Relaxed structures from a DFT study of one Na atom on free-standing pristine monolayer 1H-NbS2

They can include metastable forms and reference structures, such as a clean host or a free molecule. Learned potentials proposed many of the starting structures, and made any amorphous part.

A slab (NaNb16S32), relaxed in rev-vdW-DF2:
49
Lattice="13.3287 0 0 -6.6643 11.543 0 0 0 17" pbc="T T F"
S 1.666 0.968 5.985
S 5.002 0.964 5.996
S 8.325 0.957 5.96
S 11.644 0.975 6.002
S -0.015 3.87 5.961
S 3.33 3.864 5.971
S 6.657 3.855 5.973
S 10 3.859 5.957
S -1.663 6.733 5.959
S 1.655 6.742 5.991
S 4.985 6.732 5.974
S 8.332 6.734 5.996
S -3.33 9.622 5.969
S 0.004 9.622 5.958
S 3.309 9.626 5.961
S 6.661 9.622 5.983
Nb 3.342 1.947 7.533
Nb 6.706 1.935 7.541
Nb 0.009 1.963 7.513
Nb 9.941 1.962 7.534
Nb -1.683 4.822 7.537
Nb 1.659 4.795 7.535
Nb 5.011 4.804 7.54
Nb 8.346 4.772 7.541
Nb -3.295 7.696 7.539
Nb -0.033 7.72 7.54
Nb 3.341 7.713 7.536
Nb 6.654 7.683 7.533
Nb -4.978 10.57 7.518
Nb -1.643 10.553 7.539
Nb 1.648 10.591 7.538
Nb 4.972 10.557 7.514
S 1.671 0.972 9.096
S 4.999 0.967 9.086
S 8.329 0.959 9.122
S 11.645 0.975 9.076
S -0.012 3.855 9.108
S 3.33 3.862 9.107
S 6.657 3.856 9.113
S 10 3.855 9.124
S -1.665 6.73 9.121
S 1.659 6.74 9.087
S 4.988 6.733 9.105
S 8.329 6.735 9.086
S -3.341 9.628 9.106
S 0.005 9.625 9.124
S 3.323 9.631 9.108
S 6.66 9.615 9.099
Na 13.295 0.028 11.043

A slab (NaNb16S32), relaxed in rev-vdW-DF2:
49
Lattice="13.3287 0 0 -6.6643 11.543 0 0 0 17" pbc="T T F"
S 9.991 3.853 5.948
S 0.002 9.62 5.942
S 1.677 0.953 5.973
S 4.997 0.96 5.983
S 8.326 0.953 5.958
S 11.641 0.958 5.99
S -0.009 3.871 5.98
S 3.338 3.856 5.951
S 6.656 3.857 5.985
S -1.663 6.736 5.96
S 1.658 6.744 5.98
S 4.997 6.731 5.974
S 8.321 6.734 5.995
S -3.333 9.623 5.975
S 3.317 9.623 5.97
S 6.662 9.613 5.953
Nb 0.011 1.926 7.488
Nb 6.693 1.923 7.533
Nb 3.341 1.954 7.522
Nb 9.956 1.955 7.524
Nb -1.705 4.822 7.524
Nb 1.701 4.806 7.522
Nb 4.984 4.809 7.542
Nb 8.357 4.783 7.542
Nb -3.309 7.686 7.534
Nb -0.014 7.726 7.531
Nb 3.349 7.697 7.534
Nb 6.649 7.712 7.542
Nb 5.009 10.538 7.522
Nb -5.013 10.556 7.523
Nb -1.632 10.554 7.531
Nb 1.642 10.577 7.531
S 1.672 0.957 9.087
S 4.991 0.964 9.081
S 8.333 0.957 9.107
S 11.651 0.96 9.072
S 3.328 3.849 9.118
S 10.002 3.846 9.124
S -0.005 3.861 9.081
S 6.657 3.852 9.098
S -1.662 6.729 9.105
S 1.658 6.735 9.084
S 4.994 6.732 9.11
S 8.324 6.736 9.089
S -3.339 9.626 9.09
S 0.001 9.62 9.124
S 3.325 9.627 9.095
S 6.663 9.625 9.118
Na -0.018 1.926 11.058

A slab (NaNb16S32), relaxed in rev-vdW-DF2:
49
Lattice="13.3287 0 0 -6.6643 11.543 0 0 0 17" pbc="T T F"
S 1.617 0.99 6.002
S 4.966 0.983 5.981
S 8.299 0.981 5.996
S 11.624 0.973 5.957
S -0.029 3.875 5.957
S 3.286 3.885 5.962
S 6.63 3.879 5.97
S 9.954 3.872 5.97
S 1.636 6.749 5.958
S 8.286 6.747 5.969
S -1.698 6.751 5.995
S 4.955 6.758 5.992
S -3.366 9.636 5.982
S -0.033 9.638 5.969
S 3.304 9.637 5.958
S 6.609 9.641 5.962
Nb -0.088 1.974 7.531
Nb 3.314 1.976 7.513
Nb 6.635 1.964 7.533
Nb 10.005 1.953 7.538
Nb -1.688 4.788 7.538
Nb 1.619 4.837 7.535
Nb 4.963 4.81 7.536
Nb 8.307 4.824 7.54
Nb -3.382 7.699 7.533
Nb 0.005 7.711 7.537
Nb 3.268 7.732 7.539
Nb 6.647 7.726 7.536
Nb -5.053 10.571 7.513
Nb -1.681 10.591 7.518
Nb 1.654 10.569 7.537
Nb 4.951 10.607 7.536
S 1.616 0.991 9.075
S 4.971 0.988 9.1
S 8.298 0.983 9.083
S 11.628 0.976 9.119
S -0.03 3.871 9.119
S 3.288 3.87 9.106
S 6.631 3.877 9.108
S 9.956 3.871 9.111
S 1.633 6.745 9.12
S 8.288 6.748 9.109
S -1.701 6.75 9.083
S 4.959 6.756 9.086
S -3.368 9.63 9.099
S -0.042 9.643 9.103
S 3.305 9.641 9.12
S 6.623 9.646 9.107
Na 3.27 0.036 11.043

A slab (NaNb16S32), relaxed in rev-vdW-DF2:
49
Lattice="13.3287 0 0 -6.6643 11.543 0 0 0 17" pbc="T T F"
S 1.671 0.972 5.949
S 8.321 0.971 5.946
S -1.668 6.738 5.942
S 4.995 6.729 5.949
S 4.993 0.976 5.995
S 11.656 0.99 5.991
S -0.01 3.861 5.977
S 3.336 3.851 5.981
S 6.653 3.852 5.99
S 10.001 3.858 5.968
S 1.654 6.742 5.982
S 8.331 6.742 5.983
S -3.336 9.622 5.98
S -0.002 9.619 5.968
S 3.308 9.619 5.986
S 6.679 9.617 5.979
Nb 0.046 1.929 7.526
Nb 3.308 1.924 7.545
Nb 6.699 1.912 7.546
Nb 9.949 1.938 7.527
Nb -1.673 4.845 7.534
Nb 1.676 4.804 7.536
Nb 4.993 4.834 7.545
Nb 8.341 4.798 7.536
Nb -3.294 7.682 7.534
Nb -0.033 7.693 7.534
Nb 3.358 7.666 7.525
Nb 6.64 7.673 7.525
Nb -4.984 10.618 7.526
Nb -1.651 10.578 7.538
Nb 1.638 10.621 7.526
Nb 5.003 10.579 7.491
S 1.66 0.966 9.127
S 4.994 0.973 9.096
S 8.334 0.964 9.131
S 11.659 0.979 9.077
S 10.001 3.85 9.103
S -0.01 3.853 9.093
S 3.332 3.853 9.108
S 6.656 3.854 9.1
S -1.668 6.738 9.13
S 1.662 6.746 9.088
S 4.995 6.742 9.127
S 8.325 6.745 9.087
S -3.342 9.625 9.091
S 0.006 9.622 9.103
S 3.318 9.621 9.081
S 6.672 9.62 9.087
Na 4.987 10.591 11.058

A slab (NaNb16S32), relaxed in rev-vdW-DF2:
49
Lattice="13.3287 0 0 -6.6643 11.543 0 0 0 17" pbc="T T F"
Na -0.015 1.907 5.941
S 1.671 0.939 7.917
S 4.99 0.944 7.914
S 8.335 0.94 7.896
S 11.65 0.94 7.925
S -0.005 3.842 7.917
S 3.326 3.831 7.875
S 6.659 3.835 7.898
S 10.001 3.827 7.867
S -1.661 6.71 7.896
S 1.657 6.714 7.912
S 4.996 6.714 7.894
S 8.324 6.715 7.906
S -3.338 9.608 7.908
S 0 9.602 7.869
S 3.325 9.609 7.905
S 6.661 9.607 7.877
Nb 0.005 1.909 9.511
Nb 3.346 1.939 9.475
Nb 6.687 1.905 9.463
Nb 9.962 1.943 9.474
Nb -1.71 4.797 9.473
Nb 1.704 4.785 9.475
Nb 4.982 4.781 9.455
Nb 8.362 4.764 9.454
Nb -3.315 7.668 9.463
Nb -0.012 7.712 9.466
Nb 3.342 7.677 9.464
Nb 6.657 7.696 9.455
Nb -5.015 10.531 9.475
Nb -1.629 10.537 9.466
Nb 5.014 10.522 9.475
Nb 1.636 10.555 9.466
S 1.678 0.935 11.02
S 4.997 0.94 11.016
S 8.328 0.936 11.033
S 11.639 0.937 11.01
S 3.337 3.837 11.05
S 6.659 3.839 11.012
S -0.009 3.854 11.018
S -1.662 6.718 11.032
S 1.656 6.722 11.018
S 4.999 6.711 11.018
S 8.321 6.713 11.004
S -3.331 9.604 11.022
S 3.317 9.605 11.025
S 6.661 9.594 11.048
S 9.989 3.835 11.055
S 0 9.602 11.059
